Relaxed structures from a DFT study of an O vacancy near the interface of Al2O3 on Al0.25Ga0.75N(0001)

They can include metastable forms and reference structures, such as a clean host or a free molecule. Learned potentials proposed many of the starting structures, and made any amorphous part.

A periodic cell (Al71Ga56H4N75O78, charge +2), relaxed in r2SCAN:
284
Lattice="11.4785 0 0 -0.4415 11.47 0 -0.3357 -0.4538 23.5157" pbc="T T T"
N 3.515 0.903 0.054
N 5.601 3.189 0.056
N 2.544 4.004 0.145
N 7.869 5.507 0.081
N 6.917 8.597 0.149
N 0.368 1.69 0.228
N 8.735 2.397 0.166
N 10.967 4.768 0.179
N 4.715 6.302 0.214
N 3.916 9.326 0.207
N 0.821 10.14 0.176
N 6.542 0.164 0.303
N 1.726 7.086 0.279
N 10.052 7.878 0.301
N 9.141 10.917 0.298
Ga 7.375 3.726 0.717
Al 5.199 1.469 0.755
Ga 2.189 2.189 0.762
Ga 10.483 3 0.793
Ga 4.335 4.474 0.789
Ga 1.232 5.259 0.839
Ga 9.607 6.025 0.812
Ga 6.547 6.775 0.784
Al 3.475 7.577 0.846
Al 5.652 9.832 0.825
Ga 2.602 10.646 0.819
Al 8.295 0.706 0.868
Ga 0.355 8.356 0.874
Ga 8.669 9.094 0.881
Ga 10.947 11.371 0.868
N 8.245 0.677 2.749
N 5.183 1.4 2.685
N 2.16 2.171 2.726
N 10.518 2.966 2.736
N 7.408 3.731 2.699
N 4.323 4.493 2.738
N 6.527 6.802 2.732
N 3.397 7.564 2.732
N 5.655 9.89 2.719
N 1.249 5.307 2.782
N 9.621 6.025 2.765
N 0.397 8.311 2.808
N 8.724 9.095 2.802
N 2.569 10.675 2.757
N 10.947 11.38 2.789
Al 6.508 0.177 3.333
Ga 5.648 3.2 3.333
Al 3.456 0.94 3.36
Ga 0.372 1.706 3.384
Ga 8.737 2.468 3.361
Ga 2.557 3.98 3.362
Ga 10.953 4.752 3.388
Ga 7.841 5.511 3.359
Ga 4.755 6.29 3.354
Al 1.687 7.049 3.387
Ga 10.069 7.816 3.387
Ga 6.952 8.586 3.396
Ga 3.88 9.359 3.361
Ga 0.815 10.118 3.41
Ga 9.159 10.889 3.403
N 6.526 0.172 5.236
N 3.415 0.898 5.272
N 0.322 1.724 5.336
N 8.786 2.472 5.319
N 5.65 3.215 5.287
N 2.551 3.977 5.312
N 10.932 4.707 5.348
N 7.816 5.546 5.313
N 4.797 6.315 5.312
N 1.671 7.036 5.283
N 10.039 7.842 5.338
N 6.991 8.563 5.35
N 3.848 9.381 5.308
N 0.834 10.126 5.353
N 9.174 10.838 5.352
Ga 8.285 0.678 5.921
Ga 5.19 1.427 5.902
Al 10.506 2.959 5.947
Ga 7.421 3.733 5.912
Ga 4.327 4.508 5.894
Ga 9.611 6.028 5.914
Al 6.532 6.808 5.902
Ga 3.433 7.578 5.922
Ga 0.355 8.325 5.935
Al 8.735 9.085 5.925
Ga 5.638 9.865 5.916
Al 2.562 10.628 5.927
Ga -0.083 -0.085 5.957
Ga 2.11 2.193 5.954
Ga 1.227 5.256 5.95
N 4.275 4.494 7.841
N 6.532 6.807 7.793
N 8.755 9.097 7.824
N 2.58 10.597 7.829
N -0.049 -0.056 7.918
N 8.287 0.704 7.881
N 5.178 1.442 7.855
N 2.072 2.226 7.938
N 10.5 2.903 7.862
N 7.443 3.697 7.869
N 1.256 5.224 7.932
N 9.624 6.012 7.861
N 3.432 7.616 7.88
N 0.36 8.31 7.889
N 5.587 9.87 7.869
Ga 5.634 3.234 8.432
Ga 7.841 5.522 8.438
Ga 4.758 6.298 8.411
Ga 6.964 8.614 8.426
Ga 6.512 0.183 8.499
Ga 3.417 0.91 8.49
Al 0.337 1.687 8.518
Al 8.749 2.445 8.452
Al 2.577 3.975 8.477
Ga 10.915 4.718 8.488
Ga 1.682 7.043 8.514
Ga 10.066 7.796 8.479
Al 3.861 9.366 8.477
Ga 0.821 10.09 8.52
Ga 9.198 10.888 8.474
N 8.771 2.459 10.345
N 4.762 6.277 10.338
N 5.607 3.271 10.38
N 2.646 3.986 10.405
N 7.811 5.535 10.392
N 10.072 7.767 10.433
N 6.943 8.688 10.369
N 3.858 9.39 10.386
N 9.219 10.891 10.424
N 6.472 0.188 10.473
N 3.4 0.87 10.466
N 0.312 1.686 10.477
N 10.875 4.692 10.474
N 1.687 7.009 10.511
N 0.865 10.041 10.493
Ga 7.409 3.718 10.894
Ga 1.22 5.187 10.92
Ga 6.501 6.856 10.921
Ga 8.754 9.114 10.941
Ga 5.148 1.506 11.016
Ga 2.118 2.202 10.978
Al 10.452 2.923 11.006
Al 4.381 4.562 10.979
Ga 3.489 7.576 10.997
Al 5.6 9.89 10.987
Ga -0.053 -0.18 11.123
Ga 8.286 0.675 11.06
Ga 9.542 6.017 11.089
Ga 0.344 8.258 11.128
Al 2.567 10.591 11.105
H 8.327 0.685 12.599
O 4.712 4.758 12.75
O 6.56 7.303 12.706
O 5.328 9.852 12.737
O 7.366 3.432 12.754
O 1.06 4.942 12.793
O 3.805 7.414 12.832
O 9.056 8.989 12.781
O 4.801 2.023 12.851
O 1.96 2.326 12.918
O 10.428 2.947 12.859
O 8.992 6.16 12.941
O -0.237 10.742 12.935
O 2.609 10.799 12.918
O 0.209 7.879 13.064
Al 0.614 3.338 13.53
Al 8.103 7.709 13.481
Al 5.708 3.425 13.595
Al 8.78 2.901 13.736
Al 5.275 8.227 13.68
Al 0.821 6.38 13.808
Al 4.184 10.684 13.833
Al 3.946 5.966 13.867
Al 10.567 9.268 13.859
Al 3.391 2.139 13.969
Al 1.586 -0.271 14.125
O 8.66 1.364 14.635
Al 9.322 5.761 14.627
O 6.905 8.566 14.708
O 5.491 0.41 14.825
O 4.152 3.551 14.837
O -0.393 5.592 14.848
O 2.344 6.141 14.771
O 0.387 0.861 14.924
O 5.148 6.683 14.922
O 4.209 9.258 14.884
O 3.034 0.733 15.03
O 9.067 4.05 15.035
O 9.485 7.607 14.965
O 9.397 10.223 15.024
O 6.694 2.995 15.093
O 0.702 9.732 15.101
Al 10.128 0.469 15.182
O 0.944 3.312 15.272
Al 6.984 1.161 15.43
Al 7.868 9.675 15.729
O 7.695 5.954 15.767
Al 6.466 7.281 16.042
Al 7.511 4.193 16.205
Al 0.102 4.555 16.204
Al 4.444 0.754 16.37
O 7.216 11.125 16.361
Al 0.592 1.829 16.497
Al 4.386 3.855 16.585
Al 2.31 6.345 16.555
Al 3.934 9.019 16.576
O 2.362 8.114 16.74
O 10.342 1.192 16.751
Al 9.406 7.69 16.753
Al 0.897 9.223 16.753
O 6.088 1.386 17.041
O 7.825 8.397 16.97
O 3.79 2.287 17.142
O 0.672 5.945 17.122
O 5.198 7.915 17.228
O 10.662 8.881 17.195
O 5.972 4.41 17.26
O 3.29 5.091 17.285
O 3.888 10.653 17.306
O -0.155 3.338 17.453
O 8.635 3.76 17.584
Al 7.12 0.341 17.924
O 1.498 1.249 17.918
Al 9.668 2.344 17.875
O 9.684 6.475 17.977
O 1.436 9.813 18.395
O 8.483 1.135 18.606
Al 9.035 5.029 18.77
Al -0.008 6.355 18.81
Al 3.357 2.256 18.853
Al 10.396 9.379 18.915
Al 5.006 7.594 18.981
Al 1.566 -0.03 19.141
Al 5.891 4.544 19.092
O 5.906 10.704 19.066
O 2.123 3.551 19.194
O 1.86 6.523 19.224
O 8.736 10.015 19.163
Al 4.077 10.564 19.242
Al 3.012 5.156 19.281
O 4.69 5.905 19.308
O 3.662 8.742 19.271
O -0.596 11.013 19.294
O 10.548 2.079 19.429
Al 0.318 3.317 19.356
O 10.727 4.8 19.41
O 3.398 0.537 19.457
O 4.792 3.211 19.54
O -0.065 8.029 19.466
Al 1.82 8.309 19.489
Al 9.824 0.432 19.574
O 7.522 5.03 19.655
Al 7.146 9.595 19.667
O 6.484 8.019 19.764
O 1.596 -0.236 21.095
O 6.727 2.006 21.218
O 0.557 3.46 21.228
O 3.058 5.013 21.178
O 3.946 10.521 21.186
O 9.296 0.53 21.284
O 1.864 8.651 21.271
O 3.442 2.215 21.443
O 7.323 9.648 21.438
Al 5.255 2.866 21.51
O 8.973 3.754 21.473
O 5.798 4.685 21.46
O 10.783 6.167 21.52
O 4.778 7.565 21.544
O 10.191 9.214 21.535
Al 3.214 0.411 21.623
Al 7.614 5.045 21.605
O 8.048 6.859 21.558
Al 6.636 7.996 21.729
Al 8.343 2.042 21.796
Al 2.242 3.543 21.792
Al 10.639 4.451 21.799
Al 0.5 9.712 21.837
Al 4.465 5.814 21.875
Al 3.572 8.899 21.851
Al 9.721 7.413 21.969
Al 8.822 10.374 21.997
H 0.026 1.224 22.722
H 6.23 -0.29 22.792
H 1.294 6.626 22.775

A periodic cell (Al71Ga56H4N75O78), relaxed in r2SCAN:
284
Lattice="11.4785 0 0 -0.4415 11.47 0 -0.3357 -0.4538 23.5157" pbc="T T T"
N 3.518 0.898 0.047
N 5.599 3.183 0.046
N 2.542 4 0.14
N 7.867 5.503 0.072
N 6.914 8.594 0.143
N 0.368 1.689 0.218
N 8.731 2.393 0.157
N 10.965 4.767 0.167
N 4.712 6.299 0.207
N 3.918 9.322 0.203
N 0.82 10.137 0.169
N 6.54 0.16 0.296
N 1.726 7.083 0.269
N 10.051 7.875 0.29
N 9.138 10.915 0.292
Ga 7.372 3.723 0.715
Al 5.198 1.465 0.752
Ga 2.189 2.184 0.759
Ga 10.481 2.997 0.785
Ga 4.332 4.469 0.786
Ga 1.23 5.256 0.833
Ga 9.604 6.022 0.808
Ga 6.545 6.771 0.781
Al 3.472 7.573 0.841
Al 5.651 9.829 0.822
Ga 2.601 10.642 0.817
Al 8.292 0.703 0.864
Ga 0.354 8.353 0.869
Ga 8.668 9.09 0.877
Ga 10.947 11.37 0.862
N 8.242 0.674 2.742
N 5.181 1.395 2.679
N 2.16 2.166 2.72
N 10.517 2.963 2.726
N 7.405 3.728 2.693
N 4.322 4.489 2.732
N 6.525 6.8 2.727
N 3.395 7.561 2.724
N 5.655 9.887 2.713
N 1.247 5.304 2.774
N 9.618 6.022 2.759
N 0.396 8.308 2.801
N 8.723 9.092 2.795
N 2.567 10.673 2.752
N 10.944 11.377 2.782
Al 6.507 0.173 3.332
Ga 5.647 3.197 3.334
Al 3.455 0.936 3.359
Ga 0.371 1.703 3.382
Ga 8.736 2.465 3.36
Ga 2.555 3.977 3.36
Ga 10.951 4.748 3.386
Ga 7.84 5.508 3.359
Ga 4.754 6.286 3.354
Al 1.685 7.046 3.384
Ga 10.067 7.812 3.387
Ga 6.952 8.582 3.395
Ga 3.878 9.355 3.36
Ga 0.813 10.115 3.408
Ga 9.157 10.886 3.401
N 6.526 0.167 5.232
N 3.416 0.893 5.268
N 0.321 1.721 5.332
N 8.786 2.468 5.314
N 5.651 3.21 5.286
N 2.552 3.974 5.307
N 10.93 4.702 5.344
N 7.814 5.543 5.312
N 4.798 6.312 5.31
N 1.671 7.033 5.276
N 10.038 7.839 5.335
N 6.991 8.558 5.347
N 3.847 9.378 5.304
N 0.834 10.124 5.35
N 9.172 10.832 5.348
Ga 8.285 0.674 5.923
Ga 5.19 1.423 5.905
Al 10.505 2.955 5.947
Ga 7.421 3.729 5.915
Ga 4.326 4.504 5.897
Ga 9.611 6.023 5.917
Al 6.531 6.804 5.904
Ga 3.432 7.574 5.925
Ga 0.354 8.322 5.938
Al 8.734 9.081 5.927
Ga 5.637 9.861 5.918
Al 2.561 10.624 5.926
Ga -0.086 -0.088 5.959
Ga 2.109 2.191 5.954
Ga 1.228 5.252 5.95
N 4.275 4.49 7.844
N 6.531 6.803 7.795
N 8.753 9.095 7.823
N 2.581 10.593 7.827
N -0.05 -0.058 7.918
N 8.285 0.701 7.882
N 5.177 1.439 7.858
N 2.071 2.223 7.938
N 10.496 2.897 7.858
N 7.443 3.693 7.872
N 1.258 5.219 7.928
N 9.625 6.007 7.863
N 3.432 7.615 7.88
N 0.359 8.307 7.889
N 5.585 9.868 7.871
Ga 5.634 3.231 8.439
Ga 7.843 5.519 8.446
Ga 4.756 6.295 8.416
Ga 6.964 8.611 8.431
Ga 6.511 0.18 8.505
Ga 3.415 0.906 8.495
Al 0.335 1.686 8.52
Al 8.749 2.44 8.454
Al 2.575 3.971 8.482
Ga 10.92 4.712 8.493
Ga 1.681 7.038 8.52
Ga 10.066 7.792 8.486
Al 3.86 9.363 8.481
Ga 0.82 10.087 8.525
Ga 9.197 10.884 8.479
N 8.771 2.453 10.348
N 4.762 6.274 10.344
N 5.609 3.266 10.389
N 2.651 3.981 10.41
N 7.814 5.532 10.401
N 10.069 7.765 10.441
N 6.94 8.686 10.375
N 3.86 9.388 10.391
N 9.218 10.885 10.428
N 6.474 0.183 10.48
N 3.401 0.864 10.472
N 0.309 1.684 10.476
N 10.879 4.681 10.479
N 1.687 7.004 10.518
N 0.866 10.04 10.499
Ga 7.412 3.716 10.9
Ga 1.222 5.181 10.932
Ga 6.502 6.853 10.925
Ga 8.754 9.109 10.946
Ga 5.147 1.501 11.025
Ga 2.114 2.197 10.98
Al 10.453 2.918 11.009
Al 4.382 4.559 10.984
Ga 3.484 7.571 11.005
Al 5.599 9.888 10.991
Ga -0.051 -0.18 11.129
Ga 8.288 0.669 11.062
Ga 9.549 6.01 11.105
Ga 0.344 8.253 11.14
Al 2.565 10.587 11.11
H 8.327 0.687 12.602
O 6.552 7.306 12.712
O 5.329 9.848 12.744
O 7.364 3.419 12.764
O 4.722 4.758 12.755
O 1.059 4.931 12.81
O 3.805 7.411 12.844
O 9.046 8.989 12.793
O 4.8 2.021 12.867
O 1.956 2.312 12.929
O 10.426 2.934 12.868
O -0.242 10.74 12.949
O 2.608 10.796 12.927
O 8.971 6.155 12.962
O 0.197 7.882 13.09
Al 0.612 3.328 13.538
Al 8.095 7.704 13.486
Al 5.708 3.425 13.6
Al 8.784 2.896 13.736
Al 5.27 8.222 13.685
Al 0.814 6.378 13.816
Al 4.183 10.681 13.834
Al 3.941 5.957 13.873
Al 10.564 9.263 13.863
Al 3.386 2.143 13.976
Al 1.585 -0.272 14.128
O 8.657 1.363 14.647
Al 9.313 5.759 14.643
O 6.899 8.562 14.72
O 5.493 0.399 14.834
O 4.143 3.559 14.842
O 2.34 6.135 14.783
O 0.388 0.86 14.933
O -0.403 5.586 14.861
O 5.143 6.678 14.932
O 4.205 9.255 14.889
O 3.034 0.735 15.041
O 9.05 4.045 15.041
O 9.473 7.603 14.982
O 9.396 10.222 15.033
O 6.679 2.988 15.107
O 0.707 9.74 15.114
Al 10.129 0.467 15.184
O 0.946 3.307 15.284
Al 6.981 1.158 15.435
Al 7.868 9.669 15.735
O 7.687 5.949 15.796
Al 6.461 7.277 16.05
Al 7.503 4.186 16.212
Al 0.098 4.55 16.211
Al 4.44 0.75 16.371
O 7.213 11.119 16.366
Al 0.594 1.826 16.501
Al 4.38 3.856 16.587
Al 2.304 6.341 16.562
Al 3.929 9.015 16.579
O 10.343 1.182 16.759
Al 9.403 7.687 16.767
O 2.36 8.109 16.756
Al 0.894 9.223 16.759
O 6.083 1.378 17.049
O 7.822 8.398 16.984
O 3.788 2.285 17.143
O 0.67 5.933 17.139
O 5.195 7.915 17.235
O 10.657 8.883 17.205
O 5.965 4.4 17.27
O 3.286 5.09 17.296
O 3.888 10.649 17.311
O -0.161 3.33 17.458
O 8.631 3.756 17.591
Al 7.117 0.335 17.927
O 1.498 1.258 17.934
Al 9.665 2.341 17.875
O 9.682 6.481 18.001
O 1.438 9.815 18.401
O 8.478 1.134 18.605
Al 9.03 5.026 18.775
Al -0.011 6.35 18.826
Al 3.346 2.251 18.851
Al 10.393 9.374 18.925
Al 5.003 7.589 18.985
Al 1.564 -0.032 19.148
Al 5.885 4.537 19.099
O 5.905 10.698 19.069
O 2.118 3.551 19.193
O 1.859 6.519 19.237
O 8.733 10.02 19.161
Al 4.076 10.56 19.242
Al 3.009 5.151 19.281
O 4.687 5.901 19.313
O 3.662 8.739 19.273
O -0.598 11.011 19.294
O 10.541 2.073 19.431
Al 0.316 3.306 19.355
O 10.723 4.788 19.413
O 3.401 0.534 19.456
O 4.782 3.206 19.539
O -0.059 8.028 19.469
Al 1.821 8.307 19.489
Al 9.818 0.427 19.571
O 7.515 5.025 19.656
Al 7.146 9.587 19.663
O 6.485 8.011 19.761
O 1.598 -0.237 21.091
O 6.725 2.003 21.206
O 0.554 3.453 21.224
O 3.056 5.005 21.176
O 3.948 10.517 21.183
O 9.287 0.526 21.278
O 1.865 8.65 21.27
O 3.437 2.21 21.439
O 7.322 9.642 21.433
Al 5.251 2.858 21.51
O 8.97 3.75 21.465
O 5.793 4.678 21.453
O 10.784 6.166 21.504
O 4.776 7.56 21.535
O 10.188 9.212 21.523
Al 3.215 0.407 21.623
Al 7.61 5.041 21.604
O 8.047 6.854 21.552
Al 6.635 7.99 21.728
Al 8.338 2.039 21.791
Al 2.238 3.537 21.791
Al 10.636 4.449 21.79
Al 3.572 8.895 21.849
Al 0.498 9.711 21.834
Al 4.462 5.81 21.871
Al 9.72 7.409 21.959
Al 8.821 10.371 21.994
H 0.028 1.221 22.711
H 6.226 -0.294 22.785
H 1.296 6.623 22.765

A periodic cell (Al71Ga56H4N75O78, charge +2), relaxed in HSE06:
284
Lattice="11.4785 0 0 -0.4415 11.47 0 -0.3357 -0.4538 23.5157" pbc="T T T"
N 3.511 0.9 0.057
N 5.596 3.188 0.065
N 2.541 4.001 0.146
N 7.865 5.503 0.09
N 0.367 1.686 0.239
N 8.732 2.393 0.174
N 10.965 4.763 0.191
N 4.711 6.299 0.218
N 6.913 8.595 0.157
N 3.912 9.324 0.21
N 0.819 10.135 0.18
N 6.537 0.16 0.312
N 1.721 7.082 0.288
N 10.047 7.875 0.311
N 9.14 10.914 0.301
Ga 7.371 3.721 0.722
Al 5.194 1.465 0.761
Ga 2.188 2.187 0.766
Ga 10.48 2.993 0.802
Ga 4.328 4.472 0.792
Ga 1.231 5.255 0.845
Ga 9.603 6.021 0.817
Ga 6.542 6.773 0.788
Al 5.647 9.829 0.832
Ga 2.599 10.643 0.822
Al 8.291 0.701 0.875
Al 3.471 7.574 0.851
Ga 0.352 8.353 0.881
Ga 8.665 9.093 0.885
Ga 10.945 11.367 0.874
N 5.178 1.398 2.69
N 2.157 2.169 2.731
N 10.515 2.963 2.744
N 7.404 3.728 2.704
N 4.319 4.491 2.742
N 6.523 6.8 2.737
N 3.395 7.563 2.736
N 5.651 9.885 2.725
N 8.243 0.673 2.755
N 1.246 5.302 2.788
N 9.617 6.022 2.771
N 0.392 8.309 2.814
N 8.72 9.092 2.806
N 2.565 10.672 2.76
N 10.943 11.376 2.795
Al 6.504 0.173 3.335
Ga 5.644 3.197 3.336
Al 3.452 0.936 3.364
Ga 0.369 1.702 3.389
Ga 8.733 2.465 3.365
Ga 2.555 3.977 3.368
Ga 10.949 4.749 3.392
Ga 7.837 5.509 3.362
Ga 4.752 6.287 3.357
Al 1.683 7.046 3.391
Ga 10.064 7.813 3.391
Ga 6.949 8.582 3.399
Ga 3.875 9.358 3.364
Ga 0.812 10.116 3.415
Ga 9.155 10.884 3.407
N 6.523 0.169 5.238
N 3.411 0.896 5.276
N 0.319 1.721 5.34
N 8.781 2.47 5.323
N 5.646 3.213 5.29
N 2.548 3.975 5.317
N 7.812 5.544 5.317
N 4.793 6.312 5.316
N 1.668 7.033 5.287
N 10.036 7.839 5.342
N 3.845 9.379 5.31
N 10.928 4.706 5.353
N 6.987 8.561 5.353
N 0.83 10.124 5.357
N 9.172 10.835 5.356
Ga 8.283 0.675 5.923
Ga 5.186 1.425 5.902
Al 10.502 2.956 5.948
Ga 7.417 3.731 5.914
Ga 4.323 4.506 5.898
Ga 9.606 6.026 5.917
Al 6.528 6.805 5.905
Ga 3.43 7.577 5.924
Ga 0.352 8.323 5.937
Al 8.732 9.082 5.928
Ga 5.634 9.864 5.916
Al 2.558 10.625 5.928
Ga -0.087 -0.086 5.961
Ga 2.105 2.192 5.957
Ga 1.224 5.253 5.953
N 4.271 4.492 7.844
N 6.528 6.805 7.797
N 8.751 9.096 7.827
N 2.576 10.596 7.83
N -0.051 -0.058 7.922
N 8.283 0.702 7.883
N 5.173 1.44 7.857
N 2.069 2.224 7.94
N 10.497 2.902 7.863
N 7.437 3.697 7.87
N 1.252 5.222 7.935
N 9.62 6.01 7.864
N 3.429 7.613 7.882
N 0.357 8.308 7.891
N 5.584 9.87 7.869
Al 8.745 2.445 8.448
Ga 5.629 3.232 8.434
Ga 7.838 5.52 8.439
Ga 4.755 6.295 8.414
Ga 6.96 8.613 8.425
Ga 6.507 0.182 8.5
Ga 3.413 0.908 8.49
Al 0.333 1.686 8.52
Al 2.572 3.974 8.479
Ga 10.912 4.715 8.488
Ga 1.679 7.042 8.515
Ga 10.063 7.795 8.478
Al 3.859 9.364 8.474
Ga 0.818 10.088 8.521
Ga 9.195 10.888 8.475
N 8.767 2.464 10.339
N 4.76 6.274 10.341
N 5.602 3.269 10.381
N 2.64 3.985 10.407
N 7.806 5.535 10.392
N 10.069 7.767 10.433
N 6.941 8.688 10.368
N 3.855 9.388 10.383
N 9.217 10.89 10.425
N 6.469 0.188 10.472
N 3.396 0.87 10.464
N 0.309 1.684 10.48
N 10.871 4.693 10.473
N 1.685 7.007 10.512
N 0.862 10.037 10.494
Ga 7.404 3.719 10.894
Ga 1.216 5.185 10.921
Ga 6.499 6.858 10.923
Ga 8.752 9.113 10.942
Ga 8.285 0.68 11.05
Ga 5.144 1.503 11.013
Ga 2.114 2.201 10.98
Al 10.448 2.924 11.002
Al 4.377 4.559 10.982
Ga 3.487 7.575 10.994
Al 5.595 9.89 10.985
Ga -0.054 -0.181 11.123
Ga 9.537 6.017 11.086
Ga 0.341 8.253 11.128
Al 2.564 10.591 11.101
H 8.332 0.718 12.594
O 6.563 7.314 12.704
O 5.318 9.857 12.735
O 4.799 2.015 12.846
O 7.357 3.427 12.752
O 4.699 4.751 12.759
O 1.047 4.94 12.793
O 3.811 7.419 12.827
O 9.061 8.987 12.781
O 1.961 2.329 12.922
O 10.423 2.944 12.856
O 8.989 6.163 12.94
O -0.234 10.74 12.937
O 2.605 10.797 12.914
O 0.209 7.872 13.064
Al 0.607 3.335 13.529
Al 8.106 7.71 13.482
Al 5.701 3.413 13.599
Al 8.769 2.894 13.736
Al 5.277 8.235 13.677
Al 0.815 6.374 13.813
Al 4.176 10.687 13.835
Al 3.949 5.981 13.861
Al 10.572 9.267 13.857
Al 3.394 2.122 13.967
Al 1.145 11.185 14.13
O 8.667 1.355 14.634
Al 9.315 5.758 14.624
O 6.91 8.568 14.705
O 5.497 0.406 14.824
O 4.166 3.517 14.845
O 2.346 6.137 14.767
O 0.397 0.844 14.943
O -0.4 5.591 14.854
O 5.149 6.694 14.915
O 4.212 9.26 14.885
O 3.047 0.71 15.022
O 9.06 4.051 15.027
O 9.477 7.601 14.965
O 9.405 10.22 15.024
O 6.707 2.986 15.088
O 0.698 9.716 15.1
Al 10.134 0.464 15.187
O 0.923 3.302 15.271
Al 6.991 1.153 15.427
Al 7.878 9.669 15.724
O 7.69 5.951 15.77
Al 6.468 7.285 16.034
Al 7.513 4.189 16.203
Al 0.096 4.549 16.204
Al 4.457 0.743 16.368
O 7.226 11.118 16.354
Al 0.589 1.827 16.507
Al 4.392 3.834 16.591
Al 2.317 6.334 16.556
Al 3.936 9.013 16.576
O 2.364 8.105 16.736
O 10.343 1.196 16.751
Al 9.401 7.68 16.751
Al 0.895 9.207 16.75
O 6.098 1.372 17.036
O 7.826 8.393 16.965
O 3.795 2.268 17.147
O 0.678 5.936 17.116
O 5.2 7.911 17.227
O 10.661 8.867 17.197
O 5.976 4.393 17.263
O 3.294 5.076 17.282
O 3.894 10.645 17.309
O -0.155 3.337 17.458
O 8.639 3.757 17.583
Al 7.128 0.327 17.917
O 1.497 1.257 17.935
Al 9.669 2.34 17.878
O 9.687 6.465 17.968
O 1.428 9.805 18.39
O 8.489 1.122 18.601
Al 9.036 5.025 18.769
Al -0.005 6.35 18.797
Al 3.343 2.249 18.852
Al 10.404 9.373 18.915
Al 5.006 7.594 18.981
Al 1.566 -0.037 19.143
Al 5.89 4.538 19.094
O 5.911 10.7 19.066
O 2.118 3.549 19.204
O 1.865 6.517 19.213
O 8.743 10.004 19.177
Al 4.079 10.559 19.242
Al 3.019 5.146 19.282
O 4.693 5.904 19.305
O 3.661 8.74 19.27
O -0.596 11.009 19.295
O 10.542 2.079 19.432
Al 0.314 3.317 19.36
O 10.728 4.804 19.408
O 3.395 0.529 19.46
O 4.775 3.218 19.538
O -0.062 8.018 19.465
Al 1.821 8.301 19.487
Al 9.824 0.428 19.578
O 7.524 5.018 19.657
Al 7.149 9.594 19.677
O 6.476 8.025 19.773
O 1.597 -0.248 21.096
O 6.724 2.017 21.227
O 0.553 3.464 21.231
O 3.061 5.01 21.18
O 3.943 10.516 21.187
O 9.288 0.526 21.286
O 1.864 8.644 21.269
O 3.44 2.209 21.448
O 7.325 9.641 21.446
Al 5.249 2.868 21.52
O 8.97 3.749 21.486
O 5.795 4.684 21.465
O 10.764 6.157 21.534
O 10.192 9.206 21.545
Al 3.21 0.403 21.625
Al 7.611 5.039 21.613
O 8.037 6.854 21.567
O 4.775 7.561 21.551
Al 6.631 7.993 21.736
Al 8.336 2.039 21.806
Al 2.241 3.541 21.789
Al 10.633 4.446 21.813
Al 0.501 9.702 21.84
Al 4.464 5.812 21.879
Al 3.569 8.896 21.852
Al 9.71 7.407 21.981
Al 8.823 10.369 21.999
H 0.022 1.219 22.736
H 6.226 -0.295 22.804
H 1.291 6.624 22.787
